Relaxed structures from a DFT study of a Si dangling bond (backed by three Si) near the interface of HfSiO4 on Si(001)

They can include metastable forms and reference structures, such as a clean host or a free molecule. Learned potentials proposed many of the starting structures, and made any amorphous part.

A periodic cell (H3Hf19O88Si123, charge -1), relaxed in r2SCAN:
233
Lattice="10.8885 0 0 0 10.8885 0 -1.2979 0.0441 32.6726" pbc="T T T"
O 9.258 1.431 0.133
O 1.216 3.94 0.058
O 3.6 6.817 0.06
Si 0.262 5.227 0.448
Si 4.835 5.775 0.424
Si 5.636 10.247 0.43
Si 8.117 2.503 0.626
Si 7.443 8.653 0.615
Si 10.362 0.348 0.682
Si 2.292 2.888 0.742
Si 2.559 7.928 0.715
Si 9.338 4.185 1.726
Si 6.49 1.241 1.755
Si 6.46 6.875 1.784
Si 3.852 9.534 1.841
Si 3.856 4.155 1.897
Si 9.199 9.572 1.876
Si 1.052 1.415 2.038
Si 1.113 6.731 2.052
Si 5.202 2.689 3.145
Si 7.898 5.492 3.083
Si 10.568 8.176 3.218
Si 2.477 10.888 3.224
Si 7.864 0.029 3.273
Si 10.59 2.849 3.284
Si 5.133 8.155 3.272
Si 2.515 5.433 3.379
Si 6.573 4.09 4.494
Si 3.816 1.389 4.573
Si 9.232 1.429 4.598
Si 9.2 6.821 4.562
Si 1.09 9.529 4.566
Si 6.508 9.537 4.616
Si 1.089 4.106 4.681
Si 3.831 6.834 4.691
Si 10.622 0.037 5.916
Si 5.227 5.435 5.937
Si 5.153 0.028 5.959
Si 2.453 2.715 5.981
Si 7.886 2.773 5.954
Si 10.584 5.492 5.96
Si 2.431 8.201 5.986
Si 7.871 8.172 5.962
Si 1.082 1.361 7.338
Si 6.524 1.397 7.302
Si 3.832 4.102 7.296
Si 9.246 4.118 7.337
Si 1.06 6.84 7.322
Si 6.538 6.804 7.347
Si 3.796 9.564 7.345
Si 9.257 9.557 7.28
Si 7.888 0.018 8.643
Si 2.452 5.47 8.64
Si 2.438 0.021 8.721
Si -0.279 2.743 8.689
Si 5.178 2.756 8.669
Si 7.897 5.462 8.724
Si -0.289 8.207 8.669
Si 5.159 8.181 8.694
Si 3.832 1.409 10.034
Si 9.218 1.373 10.03
Si 1.114 4.118 10.023
Si 3.776 6.819 10.048
Si 6.547 9.552 10.039
Si 6.514 4.096 10.072
Si 9.259 6.854 10.053
Si 1.067 9.529 10.062
Si 5.19 0.047 11.386
Si 7.855 2.704 11.426
Si 2.501 2.787 11.389
Si -0.242 5.492 11.375
Si 5.144 5.473 11.416
Si 2.424 8.171 11.436
Si 7.885 8.187 11.431
Si -0.319 10.892 11.382
Si 1.104 1.382 12.628
Si 9.25 4.126 12.665
Si 3.838 9.564 12.718
Si 3.834 4.125 12.841
Si 1.075 6.809 12.838
Si 6.492 6.831 12.783
Si 9.23 9.556 12.812
Si 6.492 1.361 12.861
Si -0.233 2.756 13.924
Si 2.44 0.043 13.999
Si 7.84 5.389 14.059
Si 2.49 5.496 14.221
Si -0.333 8.163 14.18
Si 5.151 8.237 14.153
Si 7.839 10.852 14.226
Si 5.173 2.767 14.261
Si 9.307 1.455 15.295
Si 1.056 4.045 15.405
Si 9.051 6.825 15.447
Si 1.155 9.562 15.402
Si 3.67 1.382 15.498
Si 6.553 4.152 15.623
Si 3.935 6.823 15.588
Si 6.517 9.458 15.697
Si -0.126 0.203 16.602
Si -0.512 5.303 16.564
Si 8.321 2.989 16.776
Si 2.756 8.491 16.795
Si 4.899 10.781 16.81
Si 2.014 2.453 16.872
Si 7.218 7.448 16.898
Si 5.512 5.78 16.989
O 9.361 4.197 17.239
O 0.901 1.282 17.382
O 3.842 9.637 17.531
H 9.987 10.343 17.622
O 0.318 6.169 17.666
O 5.352 0.817 18.099
O 8.194 2.057 18.092
O 2.086 8.193 18.273
O 2.375 2.993 18.359
O 7.651 7.563 18.494
Hf 0.582 7.164 19.289
O 3.146 0.648 19.614
Si 4.778 1.002 19.592
O -0.321 0.46 19.831
O 9.917 8.563 19.77
Hf 3.192 9.411 19.827
Hf 8.829 1.736 19.932
Hf 1.508 2.097 19.945
O 9.805 5.888 20.004
O -0.127 3.262 20.136
O 4.147 7.743 20.121
O 5.088 2.445 20.225
O 4.325 5.05 20.247
O 7.51 0.394 20.294
O 1.933 6.253 20.322
Hf 8.241 7.3 20.334
O 1.275 9.238 20.315
O 8.313 3.642 20.458
Si -0.227 9.85 20.492
O 5.199 10.538 20.457
Si 9.707 4.392 20.714
Si 3.505 6.367 20.731
Si 4.23 3.619 20.988
O 2.692 3.161 21.075
O 7.596 8.992 21.263
Si 6.617 10.366 21.422
O 7.041 6.231 21.653
O 1.376 0.955 21.881
O 3.163 9.761 22.042
O 9.329 1.664 22.105
O -0.622 9.904 22.058
O 9.959 4.734 22.291
O 3.602 6.557 22.319
O 9.287 7.365 22.358
O 4.892 3.879 22.486
O 6.906 0.566 22.644
O 5.732 9.245 22.595
Si 2.659 0.292 22.696
O 3.828 1.349 22.916
Si 8.009 1.668 23.111
Si 9.651 6.033 23.22
Hf 7.336 8.004 23.176
Hf -0.189 0.403 23.293
Hf 6.541 5.051 23.297
Hf 4.113 8.197 23.29
O 7.311 3.102 23.365
O 5.727 6.964 23.883
O 2.062 7.994 24.009
O 8.24 5.882 24.051
O 1.847 10.9 24.09
Hf 4.586 2.676 24.174
O 0.032 6.174 24.191
O 8.891 0.993 24.346
O 7.834 9.128 24.661
Si 1.335 6.817 24.874
O -0.237 10.023 24.945
O 5.682 1.298 25.009
O 5.62 4.385 25.164
O 2.44 5.668 25.208
O 3.965 9.199 25.153
O 3.023 3.115 25.312
Hf 1.736 9.434 25.7
Hf 8.858 10.317 25.776
Si 2.535 4.386 26.192
O 0.962 7.68 26.196
Si 5.911 1.091 26.57
Si 4.527 9.259 26.675
O 7.446 0.674 26.915
O -1.052 1.179 26.944
O 1.077 4.266 26.923
O 5.656 8.157 27.053
O 5.062 10.721 27.07
Hf 5.716 4.415 27.189
O 1.214 10.629 27.206
O 5.627 2.486 27.301
O 3.593 4.605 27.437
O 8.989 9.177 27.398
O 3.167 9.092 27.522
O 7.634 4.708 27.722
Si 0.214 0.771 27.807
O 1.136 2.01 28.39
O 5.199 6.136 28.635
Si 5.808 7.644 28.609
Hf 8.414 1.09 28.667
Hf 0.608 4.091 28.768
O 9.577 3.204 28.878
Si 8.482 8.888 28.894
Si 8.653 4.596 28.973
O -0.916 5.608 29.046
O 7.393 7.674 28.984
O 3.542 0.84 29.054
O -0.582 0.293 29.174
O 5.255 3.798 29.547
O 7.847 10.262 29.463
Si 2.316 1.691 29.571
O 1.627 5.713 29.629
O 4.918 8.558 29.581
Hf 3.357 9.768 29.647
Hf 3.691 5.039 29.686
O 7.186 2.071 29.779
O -1.079 8.503 29.812
O 2.415 3.304 29.884
O 1.623 8.77 29.917
O 7.731 4.551 30.317
Si 6.559 3.396 30.422
Hf 0.186 7.012 30.387
O 1.58 0.67 30.605
Hf 0.202 10.098 30.733
O 3.983 5.388 31.577
O 3.858 10.257 31.55
O -0.94 6.096 31.712
H 6.572 8.293 31.919
O 6.128 3.192 31.958
O 0.41 8.423 32.05
O -1.035 10.79 32.037
H 1.7 2.229 32.324

A periodic cell (H3Hf19O88Si123, net moment 1 μB), relaxed in r2SCAN:
233
Lattice="10.8885 0 0 0 10.8885 0 -1.2979 0.0441 32.6726" pbc="T T T"
O 9.242 1.437 0.135
O 1.202 3.944 0.059
O 3.589 6.822 0.064
Si 0.249 5.233 0.447
Si 4.823 5.78 0.427
Si 5.625 10.254 0.438
Si 8.102 2.51 0.624
Si 7.43 8.658 0.617
Si 10.348 0.355 0.68
Si 2.278 2.892 0.74
Si 2.548 7.933 0.717
Si 9.325 4.191 1.724
Si 6.478 1.248 1.757
Si 6.448 6.881 1.786
Si 3.84 9.538 1.846
Si 3.842 4.159 1.895
Si 9.187 9.578 1.874
Si 1.039 1.42 2.036
Si 1.101 6.735 2.052
Si 5.187 2.694 3.144
Si 7.884 5.497 3.081
Si 2.463 0.004 3.223
Si 10.554 8.181 3.215
Si 7.852 0.034 3.271
Si 10.576 2.854 3.281
Si 5.121 8.159 3.273
Si 2.502 5.436 3.377
Si 6.558 4.095 4.492
Si 3.802 1.393 4.57
Si 9.22 1.433 4.595
Si 9.186 6.826 4.559
Si 1.076 9.533 4.563
Si 6.496 9.541 4.614
Si 1.075 4.109 4.678
Si 3.817 6.836 4.69
Si 10.607 0.04 5.912
Si 7.872 2.776 5.948
Si 5.211 5.436 5.936
Si 5.14 0.032 5.954
Si 2.438 2.717 5.976
Si 10.57 5.496 5.955
Si 2.417 8.204 5.981
Si 7.858 8.176 5.96
Si 1.068 1.363 7.332
Si 6.511 1.4 7.297
Si 3.815 4.102 7.295
Si 9.232 4.122 7.329
Si 1.046 6.844 7.316
Si 6.523 6.807 7.342
Si 3.782 9.567 7.338
Si 9.244 9.56 7.276
Si 7.875 0.022 8.637
Si 2.435 5.473 8.635
Si 2.424 0.023 8.712
Si -0.294 2.746 8.68
Si 5.164 2.755 8.664
Si 7.884 5.464 8.716
Si -0.301 8.21 8.664
Si 5.144 8.184 8.686
Si 3.817 1.406 10.027
Si 9.206 1.377 10.023
Si 1.096 4.119 10.016
Si 3.763 6.822 10.039
Si 9.243 6.857 10.044
Si 6.533 9.553 10.03
Si 6.501 4.099 10.063
Si 1.055 9.533 10.055
Si 5.175 0.042 11.379
Si 7.84 2.708 11.417
Si 2.484 2.786 11.379
Si -0.264 5.493 11.367
Si 5.131 5.477 11.404
Si 2.412 8.171 11.428
Si 7.874 8.192 11.422
Si -0.329 10.899 11.373
Si 1.092 1.385 12.624
Si 9.235 4.123 12.663
Si 3.821 9.564 12.716
Si 6.479 1.359 12.843
Si 3.819 4.127 12.823
Si 1.057 6.811 12.82
Si 6.48 6.834 12.771
Si 9.22 9.562 12.798
Si -0.241 2.761 13.922
Si 2.429 0.048 13.997
Si 7.838 5.407 14.055
Si 5.157 8.248 14.148
Si 5.138 2.748 14.236
Si 2.452 5.476 14.198
Si -0.333 8.178 14.163
Si 7.838 10.869 14.209
Si 9.307 1.455 15.29
Si 1.041 4.039 15.415
Si 9.079 6.83 15.438
Si 1.137 9.575 15.395
Si 3.654 1.383 15.501
Si 6.585 4.064 15.587
Si 3.827 6.876 15.55
Si 6.512 9.501 15.687
Si -0.141 0.202 16.604
Si -0.507 5.307 16.584
Si 5.629 5.907 16.646
Si 8.353 2.968 16.798
Si 2.717 8.541 16.82
Si 4.887 10.797 16.819
Si 2.002 2.449 16.882
Si 7.313 7.555 16.892
O 9.35 4.209 17.25
O 0.889 1.279 17.37
O 3.836 9.649 17.519
H 9.97 10.342 17.621
O 0.318 6.182 17.674
O 5.35 0.823 18.105
O 8.204 2.041 18.101
O 2.049 8.23 18.282
O 2.369 2.989 18.363
O 7.622 7.549 18.504
Hf 0.574 7.169 19.313
O 3.145 0.651 19.617
Si 4.778 1.006 19.602
O -0.318 0.455 19.838
O 9.906 8.569 19.774
Hf 3.184 9.425 19.888
Hf 8.834 1.726 19.958
Hf 1.514 2.11 19.978
O 9.804 5.891 20.009
O -0.122 3.268 20.148
O 4.155 7.745 20.055
O 5.091 2.453 20.222
O 4.347 5.056 20.216
O 7.505 0.392 20.301
O 1.953 6.255 20.304
O 8.315 3.641 20.447
Hf 8.235 7.298 20.366
O 1.263 9.216 20.354
Si -0.236 9.847 20.511
O 5.195 10.544 20.47
Si 9.704 4.393 20.721
Si 3.528 6.379 20.704
Si 4.246 3.635 20.988
O 2.704 3.187 21.079
O 7.592 8.995 21.275
Si 6.614 10.369 21.44
O 7.038 6.234 21.657
O 1.382 0.959 21.885
O 3.165 9.767 22.049
O 9.327 1.669 22.107
O -0.635 9.913 22.072
O 9.947 4.736 22.297
O 3.634 6.586 22.285
O 9.288 7.367 22.35
O 4.9 3.895 22.485
O 5.729 9.251 22.606
Si 2.662 0.302 22.71
O 6.907 0.576 22.652
O 3.832 1.359 22.91
Si 8.013 1.676 23.122
Si 9.653 6.04 23.224
Hf 7.339 8.01 23.198
Hf -0.187 0.404 23.314
Hf 6.545 5.049 23.325
Hf 4.125 8.196 23.32
O 7.327 3.116 23.368
O 5.729 6.972 23.903
O 2.076 7.994 24.012
O 8.242 5.906 24.057
O 1.849 10.906 24.099
Hf 4.573 2.689 24.185
O 0.038 6.186 24.184
O 8.899 1.002 24.351
O 7.833 9.148 24.663
Si 1.341 6.821 24.877
O 5.674 1.314 25.01
O -0.237 10.027 24.952
O 5.615 4.391 25.162
O 2.441 5.667 25.203
O 3.968 9.215 25.163
O 3.01 3.116 25.318
Hf 1.743 9.437 25.72
Hf 8.86 10.327 25.795
Si 2.526 4.391 26.198
O 0.966 7.682 26.197
Si 5.908 1.104 26.573
Si 4.527 9.274 26.688
O 7.443 0.684 26.914
O -1.056 1.182 26.946
O 1.066 4.279 26.923
O 5.656 8.174 27.061
O 5.054 10.739 27.075
Hf 5.709 4.429 27.205
O 1.203 10.633 27.213
O 5.626 2.5 27.301
O 3.585 4.612 27.439
O 8.98 9.175 27.401
O 3.16 9.104 27.523
O 7.626 4.723 27.728
Si 0.208 0.781 27.815
O 1.132 2.02 28.39
O 5.185 6.15 28.636
Si 5.8 7.656 28.618
Hf 8.406 1.103 28.674
Hf 0.6 4.101 28.771
O 9.569 3.213 28.879
Si 8.473 8.895 28.901
Si 8.647 4.606 28.979
O 7.384 7.682 28.995
O 3.538 0.85 29.057
O -0.922 5.617 29.05
O -0.591 0.306 29.179
O 5.251 3.814 29.54
O 7.839 10.272 29.461
Si 2.311 1.701 29.572
O 1.62 5.723 29.631
O 4.907 8.572 29.585
Hf 3.679 5.05 29.692
Hf 3.348 9.782 29.66
O 7.174 2.08 29.781
O -1.086 8.514 29.817
O 2.407 3.314 29.887
O 1.615 8.778 29.922
O 7.724 4.559 30.323
Si 6.549 3.407 30.424
Hf 0.179 7.022 30.391
O 1.575 0.676 30.603
Hf 0.194 10.107 30.736
O 3.975 5.393 31.582
O 3.846 10.267 31.559
O -0.949 6.105 31.714
H 6.558 8.298 31.921
O 6.112 3.201 31.958
O -1.047 10.799 32.038
O 0.4 8.432 32.054
H 1.687 2.233 32.324

A periodic cell (H3Hf19O88Si123, charge +1), relaxed in r2SCAN:
233
Lattice="10.8885 0 0 0 10.8885 0 -1.2979 0.0441 32.6726" pbc="T T T"
O 9.238 1.435 0.137
O 1.197 3.941 0.061
O 3.588 6.82 0.069
Si 0.246 5.231 0.446
Si 4.821 5.777 0.43
Si 5.622 10.251 0.443
Si 8.097 2.509 0.624
Si 7.427 8.654 0.615
Si 10.344 0.354 0.68
Si 2.273 2.887 0.739
Si 2.546 7.931 0.718
Si 9.322 4.188 1.724
Si 6.475 1.245 1.758
Si 6.446 6.878 1.786
Si 3.839 4.154 1.894
Si 3.838 9.533 1.85
Si 9.184 9.574 1.872
Si 1.035 1.417 2.037
Si 1.099 6.732 2.053
Si 5.184 2.69 3.142
Si 7.882 5.494 3.08
Si 10.552 8.178 3.212
Si 2.46 10.89 3.222
Si 7.851 0.03 3.269
Si 10.573 2.851 3.28
Si 5.121 8.153 3.275
Si 2.5 5.432 3.375
Si 6.555 4.091 4.489
Si 3.8 1.389 4.567
Si 9.219 1.428 4.592
Si 9.185 6.823 4.557
Si 1.074 9.528 4.56
Si 6.496 9.537 4.612
Si 1.074 4.106 4.675
Si 3.816 6.828 4.69
Si 5.14 0.028 5.949
Si 10.606 0.035 5.909
Si 7.87 2.773 5.943
Si 5.209 5.428 5.938
Si 10.569 5.493 5.95
Si 2.436 2.713 5.972
Si 2.417 8.199 5.976
Si 7.858 8.172 5.958
Si 1.067 1.359 7.327
Si 6.512 1.396 7.291
Si 3.811 4.09 7.298
Si 9.232 4.118 7.322
Si 1.046 6.839 7.31
Si 6.523 6.802 7.336
Si 3.783 9.563 7.329
Si 9.246 9.556 7.276
Si 7.876 0.022 8.631
Si 2.431 5.467 8.631
Si 2.425 0.016 8.704
Si -0.295 2.742 8.672
Si 5.164 2.741 8.665
Si 7.883 5.46 8.707
Si -0.297 8.204 8.661
Si 5.145 8.181 8.677
Si 3.813 1.39 10.029
Si 9.207 1.377 10.018
Si 1.089 4.114 10.012
Si 3.762 6.819 10.026
Si 9.242 6.852 10.034
Si 1.058 9.532 10.05
Si 6.534 9.551 10.018
Si 6.501 4.096 10.053
Si 5.175 0.02 11.384
Si 7.834 2.704 11.408
Si 2.48 2.778 11.372
Si -0.274 5.488 11.362
Si 5.13 5.475 11.39
Si 2.413 8.161 11.419
Si 7.883 8.2 11.406
Si -0.323 10.9 11.366
Si 1.102 1.374 12.625
Si 9.236 4.104 12.663
Si 6.492 6.834 12.742
Si 3.816 9.539 12.726
Si 6.477 1.355 12.83
Si 3.819 4.125 12.806
Si 1.053 6.806 12.803
Si 9.228 9.565 12.788
Si -0.231 2.753 13.927
Si 2.437 0.042 14.003
Si 7.852 5.433 14.039
Si -0.319 8.183 14.147
Si 5.12 2.734 14.216
Si 2.436 5.457 14.175
Si 5.2 8.233 14.164
Si 7.847 10.879 14.192
Si 9.309 1.454 15.286
Si 1.037 4.041 15.42
Si 9.099 6.846 15.43
Si 1.133 9.576 15.392
Si 3.648 1.39 15.505
Si 3.753 6.883 15.546
Si 6.592 4.022 15.567
Si 6.528 9.545 15.69
Si 5.732 6.017 16.316
Si -0.15 0.196 16.606
Si -0.496 5.323 16.595
Si 8.392 2.964 16.815
Si 2.706 8.582 16.844
Si 4.888 10.818 16.826
Si 1.995 2.45 16.894
Si 7.381 7.633 16.889
O 9.364 4.218 17.254
O 0.884 1.274 17.351
O 3.85 9.656 17.498
H 9.962 10.337 17.623
O 0.325 6.21 17.668
O 5.352 0.832 18.114
O 8.206 2.039 18.102
O 2.038 8.255 18.288
O 2.362 2.982 18.372
O 7.588 7.502 18.498
Hf 0.572 7.178 19.332
O 3.143 0.648 19.618
Si 4.777 1.008 19.614
O -0.32 0.449 19.84
O 9.892 8.572 19.768
Hf 8.836 1.716 19.978
Hf 1.52 2.117 20.014
O 9.808 5.89 20.004
O 4.158 7.749 20.026
Hf 3.181 9.435 19.958
O 5.089 2.457 20.226
O -0.117 3.269 20.153
O 4.359 5.059 20.208
O 7.499 0.386 20.302
O 1.965 6.257 20.293
O 8.318 3.64 20.434
Hf 8.226 7.284 20.386
O 1.249 9.196 20.377
Si -0.249 9.843 20.521
O 5.189 10.546 20.481
Si 9.704 4.392 20.722
Si 3.54 6.386 20.695
Si 4.257 3.645 20.999
O 2.711 3.204 21.091
O 7.586 8.988 21.274
Si 6.612 10.365 21.453
O 7.038 6.227 21.657
O 1.386 0.958 21.892
O 9.324 1.668 22.104
O 3.163 9.772 22.067
O -0.649 9.916 22.08
O 9.942 4.734 22.296
O 3.647 6.602 22.272
O 9.29 7.364 22.337
O 4.907 3.902 22.493
O 5.727 9.249 22.613
Si 2.663 0.311 22.733
O 6.909 0.576 22.657
O 3.835 1.367 22.911
Si 8.016 1.674 23.129
Si 9.658 6.042 23.222
Hf 7.344 8.01 23.211
Hf -0.188 0.397 23.333
Hf 4.137 8.188 23.349
O 7.341 3.12 23.372
Hf 6.551 5.039 23.351
O 5.735 6.971 23.917
O 2.089 7.993 24.02
O 8.247 5.922 24.057
O 1.847 10.914 24.114
Hf 4.565 2.695 24.203
O 0.048 6.192 24.17
O 8.907 1.004 24.354
O 7.836 9.159 24.659
Si 1.346 6.821 24.88
O 5.667 1.316 25.015
O -0.238 10.022 24.958
O 5.616 4.389 25.165
O 2.443 5.664 25.205
O 3.973 9.224 25.172
O 3.001 3.115 25.327
Hf 1.749 9.433 25.741
Hf 8.861 10.328 25.812
Si 2.52 4.392 26.208
O 0.964 7.679 26.199
Si 5.906 1.106 26.579
Si 4.53 9.277 26.699
O 7.443 0.689 26.914
O -1.058 1.178 26.947
O 1.059 4.285 26.927
O 5.654 8.172 27.068
O 5.059 10.74 27.087
Hf 5.705 4.431 27.224
O 1.193 10.625 27.226
O 5.622 2.503 27.302
O 3.58 4.613 27.444
O 8.974 9.167 27.405
O 3.156 9.106 27.523
O 7.622 4.726 27.736
Si 0.204 0.782 27.823
O 1.132 2.022 28.389
O 5.179 6.152 28.644
Si 5.795 7.658 28.627
Hf 8.401 1.108 28.68
Hf 0.595 4.101 28.776
O 9.564 3.214 28.883
Si 8.467 8.894 28.908
Si 8.644 4.609 28.987
O 7.378 7.682 29.006
O 3.54 0.851 29.057
O -0.925 5.619 29.056
O -0.597 0.314 29.187
O 5.25 3.819 29.536
O 7.834 10.274 29.461
Si 2.312 1.702 29.572
O 1.617 5.723 29.636
O 4.9 8.576 29.589
Hf 3.672 5.052 29.699
Hf 3.341 9.787 29.669
O 7.167 2.081 29.787
O -1.09 8.517 29.821
O 2.405 3.314 29.89
O 1.61 8.777 29.924
O 7.721 4.559 30.33
Si 6.544 3.41 30.428
Hf 0.175 7.023 30.393
O 1.578 0.67 30.599
Hf 0.191 10.106 30.738
O 3.975 5.39 31.588
O 3.84 10.268 31.567
O -0.952 6.106 31.718
H 6.553 8.293 31.919
O 6.104 3.201 31.961
O -1.048 10.799 32.041
O 0.398 8.433 32.059
H 1.68 2.225 32.323

A periodic cell (H3Hf19O88Si123, charge +1), relaxed in HSE06:
233
Lattice="10.8885 0 0 0 10.8885 0 -1.2979 0.0441 32.6726" pbc="T T T"
O 1.183 3.939 0.102
O 3.589 6.82 0.102
O 9.24 1.431 0.166
Si 4.818 5.774 0.448
Si 0.239 5.232 0.473
Si 5.616 10.251 0.469
Si 8.099 2.505 0.636
Si 7.418 8.659 0.649
Si 10.341 0.349 0.708
Si 2.543 7.928 0.736
Si 2.263 2.889 0.767
Si 9.316 4.187 1.742
Si 6.474 1.245 1.773
Si 6.441 6.876 1.806
Si 3.834 4.154 1.913
Si 3.834 9.53 1.871
Si 9.177 9.577 1.9
Si 1.03 1.416 2.063
Si 1.094 6.734 2.072
Si 7.878 5.493 3.096
Si 5.182 2.689 3.154
Si 10.547 8.178 3.23
Si 2.458 10.888 3.24
Si 7.844 0.034 3.287
Si 10.567 2.852 3.297
Si 5.116 8.151 3.29
Si 2.496 5.433 3.39
Si 6.551 4.09 4.5
Si 3.798 1.39 4.579
Si 9.213 1.431 4.606
Si 9.181 6.822 4.569
Si 1.07 9.528 4.574
Si 6.491 9.537 4.623
Si 1.07 4.107 4.687
Si 3.812 6.829 4.703
Si 10.603 0.036 5.915
Si 5.205 5.428 5.944
Si 5.137 0.029 5.957
Si 2.433 2.713 5.979
Si 7.866 2.775 5.953
Si 10.566 5.495 5.958
Si 2.413 8.2 5.985
Si 7.854 8.173 5.964
Si 1.064 1.358 7.33
Si 6.508 1.397 7.296
Si 3.808 4.092 7.3
Si 9.229 4.12 7.327
Si 1.043 6.84 7.316
Si 6.52 6.802 7.339
Si 3.779 9.564 7.334
Si 9.243 9.557 7.278
Si 7.874 0.023 8.63
Si 2.428 5.468 8.631
Si 2.421 0.018 8.704
Si -0.298 2.742 8.671
Si 5.16 2.745 8.663
Si 7.88 5.461 8.707
Si -0.3 8.207 8.661
Si 5.143 8.181 8.675
Si 3.811 1.393 10.023
Si 9.207 1.377 10.014
Si 1.087 4.112 10.008
Si 6.5 4.096 10.05
Si 3.761 6.82 10.022
Si 9.241 6.854 10.029
Si 1.056 9.532 10.048
Si 6.532 9.55 10.012
Si -0.324 0.014 11.359
Si 5.174 0.024 11.367
Si 7.832 2.703 11.401
Si 2.479 2.78 11.364
Si -0.277 5.487 11.353
Si 5.129 5.476 11.383
Si 2.413 8.162 11.411
Si 7.883 8.202 11.398
Si 1.097 1.381 12.616
Si 9.229 4.107 12.652
Si 6.488 6.84 12.73
Si 3.816 9.547 12.707
Si 6.474 1.351 12.816
Si 3.82 4.125 12.793
Si 1.054 6.802 12.788
Si 9.226 9.567 12.776
Si -0.236 2.759 13.913
Si 2.439 0.046 13.986
Si 7.844 5.439 14.03
Si -0.316 8.181 14.123
Si 5.197 8.248 14.136
Si 5.121 2.732 14.197
Si 2.438 5.455 14.159
Si 7.842 10.877 14.177
Si 9.307 1.449 15.265
Si 1.043 4.037 15.405
Si 9.111 6.844 15.408
Si 1.143 9.565 15.362
Si 3.657 1.389 15.489
Si 6.602 4.001 15.55
Si 3.768 6.888 15.512
Si 6.527 9.537 15.671
Si 5.759 6.017 16.252
Si -0.144 0.183 16.564
Si -0.491 5.319 16.572
Si 8.401 2.957 16.8
Si 2.717 8.578 16.823
Si 4.892 10.813 16.812
Si 1.995 2.438 16.869
Si 7.4 7.633 16.869
O 9.36 4.22 17.218
O 0.892 1.258 17.294
O 3.849 9.657 17.473
H 9.978 10.33 17.592
O 0.313 6.205 17.655
O 5.353 0.819 18.105
O 8.221 2.05 18.098
O 2.05 8.243 18.261
O 2.342 2.961 18.352
O 7.596 7.499 18.475
Hf 0.587 7.176 19.308
O 3.156 0.651 19.616
Si 4.788 1.008 19.606
O -0.323 0.446 19.827
O 9.905 8.566 19.756
Hf 8.839 1.719 19.976
Hf 1.536 2.126 20.018
O 9.818 5.891 20
O 4.162 7.752 20.007
Hf 3.194 9.44 19.958
O 5.094 2.461 20.21
O -0.107 3.267 20.158
O 4.373 5.066 20.211
O 7.496 0.397 20.304
O 1.979 6.262 20.274
O 1.259 9.202 20.346
O 8.336 3.644 20.435
Hf 8.235 7.286 20.371
Si -0.239 9.842 20.504
O 5.195 10.551 20.479
Si 9.719 4.396 20.72
Si 3.548 6.394 20.683
Si 4.273 3.649 20.993
O 2.73 3.212 21.082
O 7.587 8.988 21.261
Si 6.619 10.367 21.448
O 7.057 6.234 21.654
O 1.393 0.962 21.887
O 9.326 1.659 22.103
O 3.167 9.778 22.063
O -0.627 9.913 22.061
O 9.959 4.743 22.29
O 3.65 6.629 22.255
O 9.295 7.366 22.323
O 4.922 3.899 22.487
O 5.736 9.249 22.608
Si 2.664 0.315 22.73
O 6.921 0.568 22.658
O 3.826 1.372 22.923
Si 8.023 1.669 23.129
Si 9.667 6.05 23.21
Hf 7.354 8.01 23.197
Hf -0.187 0.39 23.325
Hf 6.568 5.036 23.345
O 7.352 3.114 23.368
Hf 4.148 8.192 23.355
O 5.745 6.968 23.899
O 8.259 5.925 24.045
O 2.105 7.988 24.032
O 1.841 10.909 24.103
Hf 4.563 2.704 24.206
O 0.051 6.208 24.161
O 8.915 0.998 24.35
O 7.858 9.143 24.654
Si 1.346 6.823 24.883
O 5.663 1.329 25.02
O -0.239 10.028 24.953
O 5.627 4.39 25.159
O 2.43 5.661 25.216
O 3.968 9.225 25.183
O 3.006 3.126 25.333
Hf 1.743 9.437 25.739
Hf 8.86 10.32 25.813
Si 2.52 4.393 26.218
O 0.958 7.684 26.193
Si 5.906 1.112 26.579
Si 4.516 9.291 26.712
O 7.436 0.677 26.915
O 1.068 4.274 26.943
O -1.071 1.171 26.964
O 5.636 8.187 27.084
O 5.044 10.757 27.083
Hf 5.708 4.437 27.227
O 1.181 10.637 27.214
O 5.637 2.51 27.301
O 3.586 4.616 27.448
O 8.969 9.171 27.416
O 3.143 9.125 27.531
O 7.621 4.731 27.745
Si 0.195 0.778 27.834
O 1.117 2.015 28.408
O 5.17 6.155 28.648
Si 5.781 7.662 28.637
Hf 8.395 1.102 28.683
Hf 0.589 4.097 28.786
O 9.559 3.213 28.884
Si 8.461 8.895 28.915
Si 8.64 4.602 28.993
O 7.364 7.693 29.01
O 3.522 0.846 29.084
O -0.928 5.607 29.073
O -0.602 0.307 29.196
O 5.254 3.826 29.549
O 7.835 10.272 29.47
Si 2.294 1.696 29.59
O 4.883 8.571 29.6
Hf 3.668 5.045 29.715
O 1.607 5.715 29.651
Hf 3.333 9.787 29.699
O 7.166 2.083 29.787
O -1.101 8.509 29.834
O 2.396 3.309 29.894
O 1.597 8.786 29.941
O 7.722 4.553 30.335
Si 6.547 3.405 30.435
Hf 0.163 7.016 30.411
O 1.561 0.67 30.618
Hf 0.175 10.102 30.755
O 3.958 5.385 31.604
O 3.835 10.264 31.594
O -0.951 6.099 31.742
O 6.116 3.193 31.968
H 6.546 8.301 31.954
O 0.402 8.423 32.07
O -1.049 10.785 32.076
H 1.659 2.229 32.342
